Relaxed structures from a DFT study of the gas-phase ligand exchange Cu(Me-amd) + Si2H6 → CuH + CH3NC(CH3)N(CH3)SiH2SiH3; Me-amd: N,N'-dimethylacetamidinate

They can include metastable forms and fragments. Learned potentials proposed many of the starting structures.

A free molecule (4 C, 14 H, 2 N and 2 Si atoms, singlet), relaxed in ωB97X-D3(BJ):
22
pbc="F F F"
C 1.743 -1.61 0.847
H 2.661 -1.761 0.261
H 2.045 -1.449 1.897
H 1.16 -2.548 0.797
N 1.025 -0.476 0.303
C -0.122 -0.113 0.75
C -0.893 -0.741 1.883
H -0.314 -1.534 2.37
H -1.157 0.015 2.637
H -1.833 -1.175 1.508
N -0.677 0.956 0.084
C -1.957 1.53 0.458
H -2.771 0.786 0.427
H -1.936 1.976 1.467
H -2.209 2.327 -0.254
Si 0.357 1.495 -1.245
H -0.496 2.529 -1.906
H 1.58 2.188 -0.765
Si 0.871 -0.286 -2.638
H -0.062 -1.412 -2.352
H 2.271 -0.744 -2.442
H 0.715 0.048 -4.087

The products' complex (4 C, 1 Cu, 15 H, 2 N and 2 Si atoms, singlet), relaxed in ωB97X-D3(BJ):
24
pbc="F F F"
Cu 2.2 0.558 0.342
C -2.093 -1.201 0.593
H -1.966 -2.162 1.105
H -2.49 -1.409 -0.412
H -2.843 -0.621 1.154
N -0.799 -0.52 0.539
C -0.696 0.682 -0.099
C -1.964 1.279 -0.658
H -2.72 1.382 0.134
H -2.386 0.617 -1.429
H -1.795 2.262 -1.105
N 0.463 1.254 -0.199
C 0.593 2.551 -0.868
H 1.648 2.855 -0.841
H 0.288 2.502 -1.926
H 0.009 3.337 -0.362
Si 2.091 -2.157 -0.298
H 3.374 -2.608 0.284
H 2.271 -1.327 -1.514
H 1.354 -3.385 -0.751
Si 0.629 -1.277 1.3
H 0.01 -2.436 2.005
H 3.648 0.201 0.653
H 1.174 -0.378 2.351

The reactants' complex (4 C, 1 Cu, 15 H, 2 N and 2 Si atoms, singlet), relaxed in ωB97X-D3(BJ):
24
pbc="F F F"
Cu 0.134 0.66 0.775
C 0.134 -2.624 0.782
H 0.284 -2.595 1.872
H 0.978 -3.198 0.354
H -0.794 -3.199 0.599
N 0.065 -1.272 0.288
C -0.145 -0.951 -0.982
C -0.327 -1.938 -2.105
H -1.31 -1.789 -2.578
H -0.254 -2.977 -1.762
H 0.435 -1.766 -2.881
N -0.182 0.364 -1.17
C -0.383 0.964 -2.464
H -0.354 2.06 -2.361
H 0.401 0.686 -3.194
H -1.362 0.704 -2.911
Si 0.433 1.005 2.996
H -0.546 1.818 3.763
H 1.806 1.404 3.401
H 0.225 -0.419 3.385
Si 0.195 2.88 1.103
H 1.104 3.244 -0.017
H 0.658 3.627 2.302
H -1.195 3.313 0.804
